Relaxed structures from a DFT study of interstitial H in amorphous In-Ga-Sn oxide (In:Ga:Sn = 4:1:1)

They can include metastable forms and reference structures, such as a clean host or a free molecule. Learned potentials proposed many of the starting structures, and made any amorphous part.

A periodic cell (Ga10HIn40O95Sn10, charge +1), relaxed in r2SCAN:
156
Lattice="12.5766 0 0 0 12.5766 0 0 0 12.5766" pbc="T T T"
O 0.829 5.568 0.067
O 3.438 4.083 0.158
Sn 1.141 0.482 0.643
O 0.911 2.718 0.725
O 8.811 7.163 0.785
O 10.851 10.051 0.755
In 10.294 5.476 0.931
O 10.45 3.39 1.101
Ga 4.608 7.52 1.061
O 7.384 4.598 1.185
Ga 0.846 7.172 1.239
O 6.346 8.28 1.187
O 3.01 0.743 1.271
O 11.723 0.742 1.268
O 8.346 1.574 1.263
O 5.401 1.905 1.296
In 2.276 9.912 1.265
In 5.309 4.012 1.443
O 11.565 7.01 1.404
Sn 1.877 4.36 1.513
O 5.423 11.377 1.464
In 10.123 8.466 1.85
Sn 7.656 12.264 1.912
O 2.336 6.269 2.024
O 1.1 11.469 2.041
O 5.158 6.083 2.129
O 3.922 8.92 2.156
In 11.391 11.374 2.227
In 7.399 6.529 2.257
Ga 5.951 9.787 2.312
O 7.809 10.289 2.321
O 0.974 8.627 2.419
In 11.907 2.548 2.469
In 8.603 3.248 2.572
In 4.546 0.48 2.7
O 3.408 3.75 2.714
O 9.337 5.226 2.849
O 0.294 4.436 2.946
O 9.437 12.145 2.963
O 8.761 7.96 3.367
O 6.554 0.306 3.496
O 0.907 1.626 3.544
O 10.903 9.573 3.537
In 3.627 6.337 3.7
O 6.898 3.221 3.836
O 10.183 2.314 3.862
O 5.722 9.655 4.115
O 3.453 11.843 4.103
In 1.32 12.122 4.108
In 8.837 9.995 4.219
O 11.826 12.052 4.151
In 0.086 8.6 4.292
O 7.02 6.369 4.379
Ga 3.501 3.375 4.519
In 3.692 9.728 4.528
In 9.416 6.35 4.583
Sn 10.137 0.39 4.701
O 11.548 6.708 4.725
O 4.258 1.724 4.765
O 4.584 4.839 4.864
Sn 0.338 5.219 4.883
O 1.835 6.544 4.865
O 1.609 10.01 4.915
O 4.171 7.726 5.158
In 6.509 1.49 5.267
O 1.888 3.82 5.336
Sn 6.588 4.625 5.261
In 0.524 2.284 5.478
In 6.19 8.011 5.566
O 9.362 11.437 5.749
O 11.573 3.897 5.78
O 8.733 4.493 5.761
O 7.783 9.274 5.798
O 8.65 1.439 5.891
Ga 9.857 2.975 6.026
O 1.465 0.443 6.118
In 3.669 0.152 6.23
O 11.317 1.309 6.166
O 0.16 8.476 6.411
O 9.316 7.12 6.477
O 6.212 3.164 6.593
O 3.433 10.637 6.707
O 5.73 0.197 6.794
In 2.53 6.29 6.915
O 6.462 5.777 7.023
O 0.447 5.673 7.087
In 11.35 7.185 7.08
Sn 1.6 9.673 7.095
O 0.074 10.937 7.388
O 3.526 4.576 7.546
In 8.647 12.421 7.521
Sn 12.51 0.416 7.616
O 2.841 8.183 7.584
In 8.569 5.534 7.722
O 6.093 8.57 7.73
In 8.335 8.946 7.713
O 0.617 2.491 7.826
O 9.891 3.132 8.01
In 11.864 4.168 8.182
Sn 5.52 4.31 8.174
O 3.19 0.731 8.288
O 10.452 8.801 8.26
In 4.46 9.738 8.298
O 10.655 12.326 8.283
In 2.735 2.792 8.431
Ga 11.12 10.49 8.407
O 10.549 5.859 8.547
O 8.391 10.756 8.795
In 5.435 0.715 8.898
O 7.619 1.097 8.869
O 8.151 7.255 9.022
O 4.828 2.699 9.072
Ga 8.521 2.653 9.232
O 7.519 4.261 9.152
O 0.572 0.14 9.446
O 2.065 9.953 9.391
In 6.119 7.388 9.607
O 4.643 11.408 9.6
O 5.068 5.598 9.651
O 4.517 8.59 9.998
In 2.466 11.973 10.026
In 9.965 7.352 10.098
O 2.026 6.732 10.168
O 11.388 10.559 10.191
O 2.382 3.694 10.258
O 12.246 4.538 10.251
Ga 11.749 12.373 10.719
O 11.87 7.545 10.837
H 10.277 4.818 10.919
Ga 0.43 6.109 10.879
Sn 2.753 8.57 10.859
In 8.652 10.873 10.941
In 3.511 5.329 10.98
O 11.668 1.695 11.06
O 8.576 2.68 11.131
In 0.709 2.897 11.134
O 5.222 0.718 11.21
O 6.824 9.732 11.342
O 2.143 1.099 11.39
O 9.665 5.423 11.386
O 9.266 8.868 11.368
O 9.976 12.383 11.431
In 7.479 4.735 11.453
O 6.871 6.731 11.464
O 5.842 3.511 11.832
In 12.039 9.475 11.764
In 5.35 11.162 11.802
O 3.316 10.339 11.985
O 0.468 11.604 11.952
O 3.744 7.165 12.122
In 6.887 1.67 12.155
In 3.87 1.986 12.244
Ga 7.648 8.245 12.216
In 10.081 1.653 12.427
O 1.294 8.57 12.396
O 7.424 12.156 12.426

A periodic cell (Ga10HIn40O95Sn10, charge +1), relaxed in HSE06:
156
Lattice="12.5766 0 0 0 12.5766 0 0 0 12.5766" pbc="T T T"
O 0.838 5.564 0.073
O 3.441 4.077 0.159
Sn 1.149 0.477 0.64
O 0.938 2.722 0.724
O 10.877 10.037 0.742
O 8.772 7.18 0.781
In 10.251 5.477 0.934
O 10.457 3.4 1.095
Ga 4.591 7.553 1.115
O 7.357 4.628 1.198
Ga 0.82 7.148 1.238
O 6.33 8.303 1.206
O 3.004 0.737 1.29
O 11.748 0.75 1.26
O 8.343 1.626 1.26
O 5.382 1.932 1.304
In 2.252 9.885 1.3
In 5.296 4.037 1.427
O 11.53 6.997 1.384
Sn 1.883 4.36 1.52
O 5.457 11.39 1.498
In 10.101 8.47 1.816
Sn 7.682 12.307 1.926
O 1.095 11.461 2.033
O 2.303 6.258 2.066
O 5.143 6.099 2.153
O 3.87 8.908 2.237
In 11.376 11.388 2.2
In 7.383 6.539 2.272
Ga 6.031 9.818 2.322
O 7.862 10.334 2.349
O 0.923 8.606 2.404
In 11.904 2.551 2.456
In 8.597 3.256 2.586
In 4.558 0.49 2.707
O 3.409 3.755 2.711
O 9.316 5.223 2.845
O 0.307 4.413 2.95
O 9.475 12.233 2.907
O 8.765 7.945 3.354
O 6.568 0.342 3.49
O 10.858 9.584 3.5
O 0.873 1.618 3.551
In 3.619 6.335 3.727
O 10.195 2.324 3.862
O 6.924 3.228 3.869
O 5.768 9.666 4.112
O 3.444 11.84 4.092
O 11.822 12.019 4.139
In 1.312 12.136 4.076
In 0.008 8.593 4.232
In 8.834 9.962 4.237
O 7.014 6.378 4.399
In 3.725 9.727 4.436
Ga 3.504 3.371 4.513
In 9.422 6.342 4.572
Sn 10.15 0.399 4.68
O 4.253 1.716 4.75
O 11.561 6.672 4.669
O 1.62 9.973 4.828
O 4.588 4.832 4.862
Sn 0.342 5.202 4.87
O 1.854 6.496 4.918
O 4.177 7.762 5.131
In 6.516 1.5 5.276
O 1.884 3.799 5.327
Sn 6.587 4.635 5.268
In 0.521 2.278 5.481
In 6.178 8.032 5.582
O 9.313 11.461 5.688
O 11.586 3.887 5.778
O 8.729 4.493 5.774
O 7.822 9.214 5.82
O 8.671 1.441 5.889
Ga 9.858 2.98 6.026
O 1.46 0.423 6.097
In 3.664 0.131 6.214
O 11.336 1.283 6.157
O 0.051 8.528 6.322
O 9.357 7.087 6.459
O 6.202 3.174 6.583
O 3.421 10.613 6.693
O 5.701 0.217 6.776
Sn 1.597 9.64 6.894
O 6.452 5.766 7.043
In 2.488 6.253 6.96
O 0.412 5.683 7.1
In 11.346 7.177 7.082
O 0.188 10.91 7.456
In 8.694 12.419 7.512
Sn 12.534 0.399 7.597
O 3.515 4.566 7.567
O 2.727 8.173 7.58
In 8.568 5.549 7.711
O 6.042 8.599 7.723
O 0.622 2.486 7.813
In 8.311 8.99 7.752
O 9.91 3.116 8.011
In 11.858 4.161 8.19
Sn 5.519 4.287 8.173
O 10.695 12.25 8.206
O 3.173 0.728 8.266
O 10.45 8.804 8.256
In 4.367 9.727 8.349
In 2.734 2.78 8.447
Ga 11.209 10.447 8.416
O 10.537 5.858 8.56
O 7.632 1.103 8.82
O 8.355 10.789 8.805
In 5.45 0.695 8.88
O 4.835 2.667 9.044
O 8.147 7.276 8.99
O 7.525 4.265 9.136
Ga 8.517 2.657 9.221
O 0.555 0.164 9.44
In 6.105 7.343 9.536
O 2.168 9.961 9.534
O 4.646 11.425 9.607
O 5.064 5.56 9.655
O 4.532 8.536 10
In 2.461 12.004 9.973
In 9.961 7.361 10.087
O 12.279 4.543 10.24
O 2.049 6.738 10.218
O 11.412 10.562 10.2
O 2.395 3.673 10.271
Ga 11.764 12.378 10.739
O 11.86 7.544 10.842
H 10.238 4.821 10.928
Ga 0.437 6.121 10.886
Sn 2.805 8.574 10.934
In 8.651 10.886 10.948
In 3.507 5.33 10.992
O 11.688 1.699 11.093
O 8.568 2.676 11.118
O 5.228 0.72 11.241
In 0.716 2.91 11.152
O 9.235 8.867 11.333
O 2.156 1.077 11.398
In 7.464 4.752 11.447
O 9.639 5.428 11.394
O 6.876 6.747 11.408
O 6.838 9.796 11.407
O 9.977 12.399 11.406
O 5.859 3.523 11.839
In 12.076 9.476 11.757
In 5.348 11.186 11.845
O 0.469 11.61 11.964
O 3.414 10.237 12.121
In 6.88 1.691 12.173
O 3.759 7.15 12.171
Ga 7.621 8.251 12.19
In 3.861 1.968 12.273
In 10.072 1.669 12.414
O 1.294 8.56 12.412
O 7.449 12.202 12.468

A periodic cell (Ga10HIn40O95Sn10, charge -1), relaxed in r2SCAN:
156
Lattice="12.5766 0 0 0 12.5766 0 0 0 12.5766" pbc="T T T"
O 3.527 4.144 0.31
Sn 1.159 0.462 0.608
In 10.366 5.308 0.681
O 0.952 2.744 0.812
O 8.799 7.237 0.788
O 10.82 9.971 0.778
Ga 0.891 7.154 1.14
Ga 4.621 7.556 1.103
O 7.339 4.607 1.249
O 11.619 6.902 1.228
O 6.336 8.32 1.231
In 2.235 9.897 1.228
O 11.769 0.721 1.294
O 2.961 0.88 1.348
O 8.274 1.58 1.297
O 5.366 1.915 1.279
O 10.345 3.229 1.26
In 5.326 4.001 1.523
O 5.413 11.395 1.468
Sn 1.928 4.354 1.597
In 10.232 8.321 1.89
Sn 7.656 12.288 1.928
O 1.131 11.464 2.049
O 2.29 6.272 2.083
O 5.149 6.121 2.176
O 3.879 8.956 2.185
In 11.408 11.337 2.193
In 7.437 6.539 2.251
O 0.914 8.61 2.348
Ga 5.972 9.826 2.329
O 7.811 10.326 2.362
In 11.91 2.521 2.506
In 8.591 3.273 2.597
In 4.527 0.501 2.677
O 3.439 3.825 2.846
O 9.386 5.257 2.767
O 9.47 12.177 2.929
O 0.301 4.423 2.97
O 8.791 7.944 3.39
O 6.527 0.323 3.507
O 10.938 9.541 3.533
O 0.896 1.643 3.605
In 3.633 6.323 3.733
O 6.854 3.239 3.851
O 10.158 2.32 3.956
O 5.746 9.714 4.13
O 3.456 11.868 4.109
O 11.835 12.024 4.129
In 1.326 12.138 4.101
In 8.873 9.956 4.216
In 0.131 8.573 4.279
O 7.024 6.355 4.392
In 3.702 9.746 4.478
Ga 3.505 3.398 4.636
In 9.429 6.289 4.563
Sn 10.152 0.363 4.696
O 11.551 6.717 4.665
O 4.238 1.74 4.826
Sn 0.336 5.242 4.883
O 1.849 6.561 4.893
O 1.623 10 4.891
O 4.556 4.879 5.005
O 4.205 7.768 5.108
In 6.485 1.485 5.284
Sn 6.568 4.628 5.302
O 1.87 3.853 5.384
In 0.536 2.295 5.531
In 6.209 8.037 5.54
O 8.703 4.454 5.746
O 9.374 11.413 5.729
O 11.555 3.899 5.785
O 7.82 9.257 5.815
O 8.619 1.392 5.899
Ga 9.833 2.935 5.985
O 1.466 0.426 6.124
O 11.322 1.287 6.166
In 3.652 0.164 6.259
O 0.171 8.461 6.407
O 9.306 7.05 6.457
O 6.168 3.151 6.617
O 3.438 10.642 6.698
O 5.714 0.182 6.807
O 0.397 5.705 7.027
In 2.477 6.252 6.99
O 6.429 5.751 7.074
In 11.311 7.215 7.101
Sn 1.62 9.661 7.071
O 0.096 10.93 7.37
O 2.872 8.172 7.532
In 8.631 12.404 7.509
Sn 12.511 0.401 7.628
O 3.425 4.53 7.682
In 8.552 5.491 7.731
O 6.09 8.548 7.71
O 0.607 2.462 7.82
In 8.323 8.93 7.754
O 9.858 3.111 7.988
In 11.818 4.16 8.082
O 10.42 8.854 8.149
Sn 5.47 4.284 8.222
O 3.168 0.722 8.324
In 4.484 9.743 8.278
O 10.642 12.31 8.251
Ga 11.133 10.489 8.376
O 10.528 5.835 8.536
In 2.646 2.759 8.655
O 7.611 1.096 8.848
O 8.317 10.77 8.798
In 5.45 0.71 8.913
O 8.124 7.218 9.019
O 4.793 2.67 9.114
O 7.473 4.224 9.144
Ga 8.512 2.647 9.263
O 2.119 9.956 9.347
O 0.571 0.106 9.451
In 6.09 7.339 9.595
O 4.692 11.399 9.59
O 5.007 5.567 9.714
O 0.169 4.665 9.85
O 4.566 8.629 9.998
In 2.498 11.954 10.005
O 2.134 6.817 10.065
In 9.863 7.089 10.245
O 11.397 10.566 10.157
O 2.49 3.444 10.628
Ga 0.513 6.224 10.744
O 11.84 7.533 10.721
Ga 11.793 12.362 10.755
Sn 2.8 8.612 10.853
In 8.667 10.87 10.93
O 8.568 2.575 11.139
In 3.437 5.35 11.102
O 5.205 0.735 11.216
O 11.742 1.684 11.152
O 9.285 8.844 11.284
O 2.208 0.888 11.441
In 0.446 3.262 11.364
O 9.416 5.385 11.376
O 6.855 9.769 11.39
In 7.436 4.79 11.482
O 6.768 6.802 11.506
O 10.011 12.355 11.454
In 11.931 9.417 11.727
O 5.849 3.53 11.833
In 5.371 11.195 11.809
O 3.335 10.342 11.986
O 0.401 11.53 12.017
In 6.857 1.686 12.172
In 3.8 2.072 12.159
H 11.677 4.412 12.174
O 3.736 7.23 12.166
Ga 7.663 8.269 12.223
O 1.264 8.587 12.319
In 10.062 1.629 12.44
O 1.183 5.648 12.442
O 7.43 12.168 12.433

A periodic cell (Ga10HIn40O95Sn10, charge -1), relaxed in HSE06:
156
Lattice="12.5766 0 0 0 12.5766 0 0 0 12.5766" pbc="T T T"
O 3.517 4.135 0.289
Sn 1.17 0.443 0.606
In 10.396 5.284 0.694
O 0.978 2.745 0.799
O 8.734 7.291 0.788
O 10.847 9.968 0.754
Ga 4.597 7.587 1.15
O 11.582 6.906 1.235
Ga 0.863 7.138 1.155
O 6.304 8.352 1.248
O 11.805 0.719 1.282
O 8.258 1.635 1.291
O 5.34 1.939 1.28
O 10.357 3.212 1.263
O 7.307 4.637 1.278
In 2.222 9.873 1.263
O 2.958 0.852 1.361
In 5.305 4.026 1.503
O 5.43 11.399 1.505
Sn 1.928 4.356 1.592
In 10.191 8.34 1.846
Sn 7.685 12.336 1.945
O 1.124 11.449 2.041
O 2.259 6.258 2.121
O 5.129 6.136 2.194
In 11.39 11.351 2.169
In 7.423 6.555 2.262
O 0.873 8.597 2.339
O 3.812 8.925 2.26
Ga 6.051 9.857 2.347
O 7.863 10.378 2.409
In 11.921 2.508 2.494
In 8.594 3.284 2.602
In 4.536 0.506 2.686
O 9.386 5.252 2.742
O 3.436 3.809 2.821
O 9.512 12.28 2.869
O 0.314 4.392 2.971
O 8.801 7.925 3.385
O 6.536 0.352 3.502
O 10.89 9.554 3.493
O 0.871 1.625 3.614
In 3.631 6.331 3.753
O 6.894 3.233 3.88
O 10.174 2.328 3.966
O 5.777 9.697 4.132
O 3.447 11.857 4.106
O 11.831 11.992 4.119
In 1.319 12.142 4.074
In 0.053 8.572 4.222
In 8.871 9.91 4.252
O 7.021 6.361 4.4
In 3.728 9.738 4.417
In 9.457 6.27 4.536
Ga 3.507 3.39 4.61
O 11.578 6.678 4.583
Sn 10.165 0.368 4.677
O 4.235 1.73 4.806
O 1.628 9.962 4.823
Sn 0.346 5.224 4.872
O 1.877 6.506 4.937
O 4.569 4.862 4.972
O 4.205 7.787 5.115
In 6.493 1.493 5.292
Sn 6.574 4.634 5.295
O 1.87 3.826 5.369
In 0.533 2.286 5.532
In 6.198 8.034 5.572
O 8.705 4.452 5.748
O 9.33 11.433 5.675
O 11.574 3.891 5.79
O 7.849 9.189 5.85
O 8.637 1.392 5.9
Ga 9.838 2.938 5.979
O 1.462 0.406 6.108
In 3.646 0.145 6.246
O 11.341 1.259 6.158
O 0.078 8.495 6.319
O 9.367 7.003 6.424
O 6.165 3.165 6.604
O 3.416 10.621 6.698
O 5.686 0.205 6.792
Sn 1.605 9.63 6.901
O 0.371 5.718 7.031
In 2.453 6.225 7.01
O 6.425 5.749 7.072
In 11.309 7.215 7.121
O 0.181 10.903 7.43
O 2.759 8.161 7.547
In 8.678 12.418 7.503
Sn 12.537 0.388 7.613
O 3.427 4.526 7.682
In 8.558 5.509 7.71
O 6.044 8.583 7.718
O 0.615 2.458 7.812
In 8.3 8.979 7.804
O 9.879 3.103 7.984
In 11.818 4.16 8.09
O 10.412 8.869 8.126
Sn 5.481 4.27 8.213
O 10.68 12.263 8.196
O 3.155 0.726 8.303
In 4.392 9.734 8.333
Ga 11.19 10.463 8.386
In 2.657 2.756 8.65
O 10.518 5.839 8.556
O 7.618 1.108 8.806
O 8.311 10.811 8.808
In 5.46 0.698 8.899
O 8.126 7.233 8.987
O 4.804 2.653 9.085
O 7.485 4.237 9.118
Ga 8.508 2.659 9.247
O 0.559 0.123 9.447
In 6.081 7.308 9.536
O 2.202 9.956 9.476
O 4.689 11.418 9.599
O 5.003 5.546 9.696
O 0.147 4.672 9.867
O 4.579 8.585 10.011
In 2.492 11.974 9.968
O 2.147 6.811 10.126
O 11.4 10.569 10.168
In 9.853 7.086 10.258
O 2.479 3.442 10.61
O 11.83 7.534 10.745
Ga 0.512 6.228 10.766
Ga 11.797 12.37 10.764
Sn 2.842 8.607 10.92
In 8.67 10.88 10.939
O 8.563 2.569 11.122
In 3.449 5.343 11.095
O 5.214 0.744 11.239
O 11.742 1.69 11.162
O 9.237 8.843 11.241
In 0.45 3.257 11.361
O 9.404 5.411 11.424
O 6.86 9.836 11.439
O 10.006 12.37 11.441
O 2.23 0.856 11.452
In 7.438 4.821 11.507
O 6.769 6.82 11.452
In 11.985 9.431 11.72
O 5.877 3.557 11.842
In 5.363 11.223 11.856
O 0.403 11.534 12.013
O 3.414 10.263 12.105
In 6.851 1.709 12.183
In 3.789 2.045 12.197
H 11.68 4.408 12.171
O 3.747 7.205 12.206
Ga 7.625 8.287 12.196
O 1.273 8.578 12.34
In 10.051 1.647 12.42
O 1.152 5.646 12.476
O 7.444 12.208 12.483

A periodic cell (Ga10HIn40O95Sn10, charge +1), relaxed in r2SCAN:
156
Lattice="12.5766 0 0 0 12.5766 0 0 0 12.5766" pbc="T T T"
O 0.855 5.57 0.023
O 3.429 4.091 0.076
O 0.925 2.719 0.682
In 10.203 5.495 0.828
O 8.752 7.241 0.832
O 10.848 10.035 0.79
Sn 1.096 0.653 1.127
O 3.065 0.722 1.138
O 10.402 3.398 1.078
O 11.505 7.089 1.146
Ga 4.527 7.568 1.089
O 7.35 4.642 1.244
Ga 0.819 7.187 1.177
O 6.282 8.287 1.178
In 2.167 9.936 1.187
O 8.358 1.573 1.28
O 5.419 1.927 1.29
O 11.601 0.777 1.356
In 5.29 4.044 1.397
O 5.483 11.389 1.422
Sn 1.874 4.377 1.465
In 10.108 8.465 1.932
Sn 7.674 12.251 1.906
O 2.278 6.273 2.043
O 5.095 6.108 2.124
O 3.835 8.993 2.145
O 1.035 11.423 2.122
In 7.341 6.566 2.289
Ga 5.988 9.802 2.288
O 7.853 10.264 2.298
In 11.327 11.36 2.266
O 0.904 8.607 2.396
In 11.771 2.637 2.497
In 8.563 3.283 2.551
In 4.561 0.486 2.667
O 3.396 3.729 2.655
O 9.381 5.242 2.823
O 0.289 4.417 2.923
O 9.41 12.128 3.017
O 0.914 1.506 3.297
O 8.732 7.951 3.422
O 6.557 0.276 3.481
O 10.887 9.564 3.598
In 3.6 6.313 3.718
O 10.14 2.318 3.907
O 6.911 3.184 3.867
O 3.441 11.815 4.044
O 5.778 9.644 4.084
In 1.296 11.953 4.195
O 11.811 12.061 4.174
In 0.081 8.549 4.309
In 8.781 9.983 4.262
O 6.999 6.344 4.394
Ga 3.5 3.33 4.467
In 3.73 9.707 4.453
In 9.431 6.328 4.587
Sn 10.111 0.36 4.745
O 4.274 1.687 4.682
O 11.573 6.671 4.679
O 4.559 4.793 4.845
Sn 0.347 5.181 4.889
O 1.865 6.466 4.941
O 1.629 9.926 4.913
O 4.195 7.735 5.1
O 1.848 3.707 5.236
In 6.532 1.456 5.261
In 0.515 2.174 5.344
Sn 6.553 4.597 5.262
In 6.184 7.995 5.613
O 11.592 3.829 5.727
O 8.72 4.487 5.743
O 9.343 11.408 5.787
O 8.655 1.409 5.906
O 7.771 9.256 5.862
Ga 9.828 2.961 5.976
O 1.466 0.426 6.067
In 3.706 0.131 6.184
O 11.346 1.266 6.165
O 0.195 8.423 6.439
O 9.354 7.122 6.475
O 6.181 3.135 6.603
O 3.475 10.6 6.656
O 5.763 0.17 6.764
O 6.421 5.758 7.012
In 2.493 6.216 7.033
O 0.416 5.616 7.113
Sn 1.655 9.633 7.1
In 11.354 7.195 7.167
O 0.144 10.921 7.395
Sn 12.532 0.403 7.64
O 3.49 4.474 7.569
O 2.886 8.131 7.576
In 8.692 12.379 7.577
In 8.529 5.525 7.676
O 6.086 8.577 7.761
In 8.389 8.963 7.767
O 0.617 2.445 7.858
O 9.885 3.053 7.96
In 11.83 4.064 8.09
O 3.268 0.735 8.167
Sn 5.484 4.277 8.181
O 10.49 8.836 8.314
In 4.454 9.762 8.33
O 10.704 12.246 8.331
O 10.517 5.748 8.484
Ga 11.283 10.456 8.55
In 2.716 2.72 8.66
O 7.614 1.087 8.838
In 5.434 0.723 8.869
O 8.354 10.755 8.875
O 8.139 7.228 8.991
O 7.511 4.239 9.124
Ga 8.521 2.637 9.21
O 4.828 2.717 9.203
O 2.179 10.002 9.313
O 0.629 0.156 9.459
O 5.033 5.611 9.627
In 6.098 7.391 9.59
O 4.668 11.43 9.624
O 1.954 4.159 10.115
O 2.029 6.822 10.096
O 4.534 8.626 10.06
In 2.489 12.018 10.13
In 9.86 7.044 10.166
O 12.014 4.447 10.308
O 11.815 10.516 10.301
H 11.089 4.577 10.647
O 11.852 7.309 10.645
O 2.545 1.561 10.744
Ga 0.534 5.971 10.789
Sn 2.71 8.626 10.837
Ga 11.937 12.36 10.864
O 11.642 1.706 11.005
In 3.485 5.403 10.962
In 8.699 10.877 10.986
O 8.595 2.586 11.101
In 0.776 2.74 11.098
O 5.337 0.674 11.223
O 9.408 8.81 11.318
In 7.537 4.735 11.435
O 9.595 5.322 11.393
O 6.878 6.743 11.435
O 6.912 9.723 11.375
O 10.144 12.264 11.511
In 11.669 9.076 11.741
O 5.904 3.522 11.845
In 5.382 11.134 11.77
O 3.294 10.362 11.96
O 0.877 12.156 12.009
In 6.943 1.659 12.157
In 3.973 1.987 12.183
O 3.648 7.207 12.153
Ga 7.654 8.231 12.224
O 1.173 8.612 12.33
In 10.095 1.622 12.406
O 7.536 12.142 12.425

A periodic cell (Ga10HIn40O95Sn10, charge +1), relaxed in HSE06:
156
Lattice="12.5766 0 0 0 12.5766 0 0 0 12.5766" pbc="T T T"
O 0.855 5.566 0.037
O 3.431 4.082 0.073
O 0.96 2.708 0.676
In 10.169 5.488 0.838
O 8.725 7.258 0.835
O 10.862 10.02 0.796
Sn 1.093 0.644 1.119
O 10.406 3.401 1.078
Ga 4.517 7.596 1.115
O 3.057 0.716 1.169
O 11.482 7.053 1.172
Ga 0.795 7.169 1.194
O 6.272 8.309 1.2
In 2.142 9.91 1.204
O 11.611 0.781 1.347
O 8.35 1.613 1.281
O 5.398 1.944 1.291
O 7.321 4.663 1.269
In 5.275 4.059 1.377
O 5.498 11.391 1.445
Sn 1.879 4.368 1.47
In 10.105 8.454 1.92
Sn 7.695 12.286 1.926
O 5.079 6.122 2.128
O 2.245 6.254 2.074
O 1.027 11.417 2.115
O 3.782 8.974 2.19
In 7.33 6.572 2.303
Ga 6.043 9.826 2.31
In 11.316 11.37 2.253
O 0.868 8.595 2.395
O 7.88 10.306 2.354
In 11.761 2.626 2.49
In 8.549 3.291 2.559
In 4.567 0.486 2.675
O 3.398 3.734 2.651
O 9.361 5.235 2.822
O 0.302 4.375 2.926
O 9.441 12.198 2.979
O 0.884 1.485 3.301
O 8.744 7.934 3.416
O 6.562 0.308 3.476
O 10.859 9.566 3.582
In 3.6 6.307 3.725
O 10.15 2.324 3.91
O 6.936 3.189 3.899
O 3.431 11.809 4.049
O 5.78 9.65 4.092
In 1.286 11.953 4.179
O 11.801 12.03 4.171
In 0.035 8.553 4.285
In 8.796 9.949 4.285
O 6.987 6.356 4.407
In 3.727 9.699 4.401
Ga 3.505 3.328 4.459
In 9.455 6.319 4.576
O 11.596 6.646 4.603
Sn 10.119 0.366 4.731
O 4.266 1.68 4.676
O 4.569 4.787 4.832
Sn 0.35 5.168 4.869
O 1.624 9.912 4.882
O 1.885 6.416 4.966
O 4.194 7.751 5.081
O 1.849 3.691 5.227
In 6.534 1.47 5.267
In 0.517 2.171 5.332
Sn 6.556 4.61 5.266
In 6.169 8.015 5.615
O 11.605 3.826 5.72
O 8.722 4.491 5.748
O 9.307 11.427 5.748
O 8.67 1.409 5.898
O 7.804 9.198 5.877
Ga 9.83 2.966 5.966
O 1.461 0.419 6.053
O 11.364 1.253 6.146
In 3.697 0.113 6.173
O 0.141 8.439 6.394
O 9.41 7.087 6.46
O 6.179 3.149 6.592
O 5.733 0.193 6.749
O 3.455 10.585 6.665
O 6.425 5.748 7.029
In 2.47 6.188 7.037
Sn 1.647 9.609 7.013
O 0.392 5.626 7.117
In 11.357 7.198 7.202
O 0.204 10.913 7.428
Sn 12.546 0.405 7.618
O 3.498 4.479 7.577
O 2.813 8.111 7.575
In 8.727 12.385 7.569
In 8.541 5.536 7.666
O 0.619 2.446 7.848
O 6.052 8.593 7.753
In 8.383 8.993 7.794
O 9.9 3.052 7.953
In 11.831 4.064 8.08
O 3.249 0.726 8.16
Sn 5.492 4.267 8.178
O 10.491 8.86 8.292
O 10.729 12.227 8.275
In 4.404 9.749 8.356
O 10.51 5.751 8.512
Ga 11.318 10.455 8.547
In 2.731 2.718 8.652
O 7.625 1.092 8.794
In 5.453 0.708 8.851
O 8.359 10.781 8.88
O 8.139 7.246 8.965
O 7.523 4.243 9.112
Ga 8.524 2.64 9.2
O 4.843 2.686 9.159
O 0.613 0.172 9.444
O 2.228 10.004 9.372
In 6.085 7.36 9.541
O 5.039 5.577 9.642
O 4.674 11.438 9.62
O 4.531 8.581 10.049
In 2.502 12.056 10.009
O 2.001 4.117 10.111
O 2.019 6.825 10.146
In 9.823 7.037 10.191
O 12.055 4.47 10.297
O 11.815 10.534 10.301
H 11.135 4.576 10.629
O 11.808 7.323 10.672
O 2.56 1.535 10.75
Ga 0.508 6.017 10.829
Sn 2.733 8.629 10.879
Ga 11.952 12.378 10.874
O 11.667 1.725 11.03
In 3.473 5.405 10.968
In 8.695 10.899 10.998
O 8.591 2.564 11.086
In 0.807 2.739 11.101
O 5.347 0.663 11.253
O 9.391 8.824 11.31
In 7.52 4.75 11.422
O 9.564 5.326 11.412
O 6.901 6.768 11.387
O 6.916 9.775 11.425
O 10.147 12.286 11.488
In 11.669 9.102 11.729
In 5.361 11.141 11.804
O 5.929 3.527 11.851
O 3.352 10.274 12.047
O 0.876 12.165 12.013
In 6.941 1.67 12.172
In 3.958 1.952 12.21
O 3.659 7.198 12.175
Ga 7.637 8.247 12.217
O 1.158 8.602 12.337
In 10.093 1.638 12.394
O 7.569 12.173 12.469
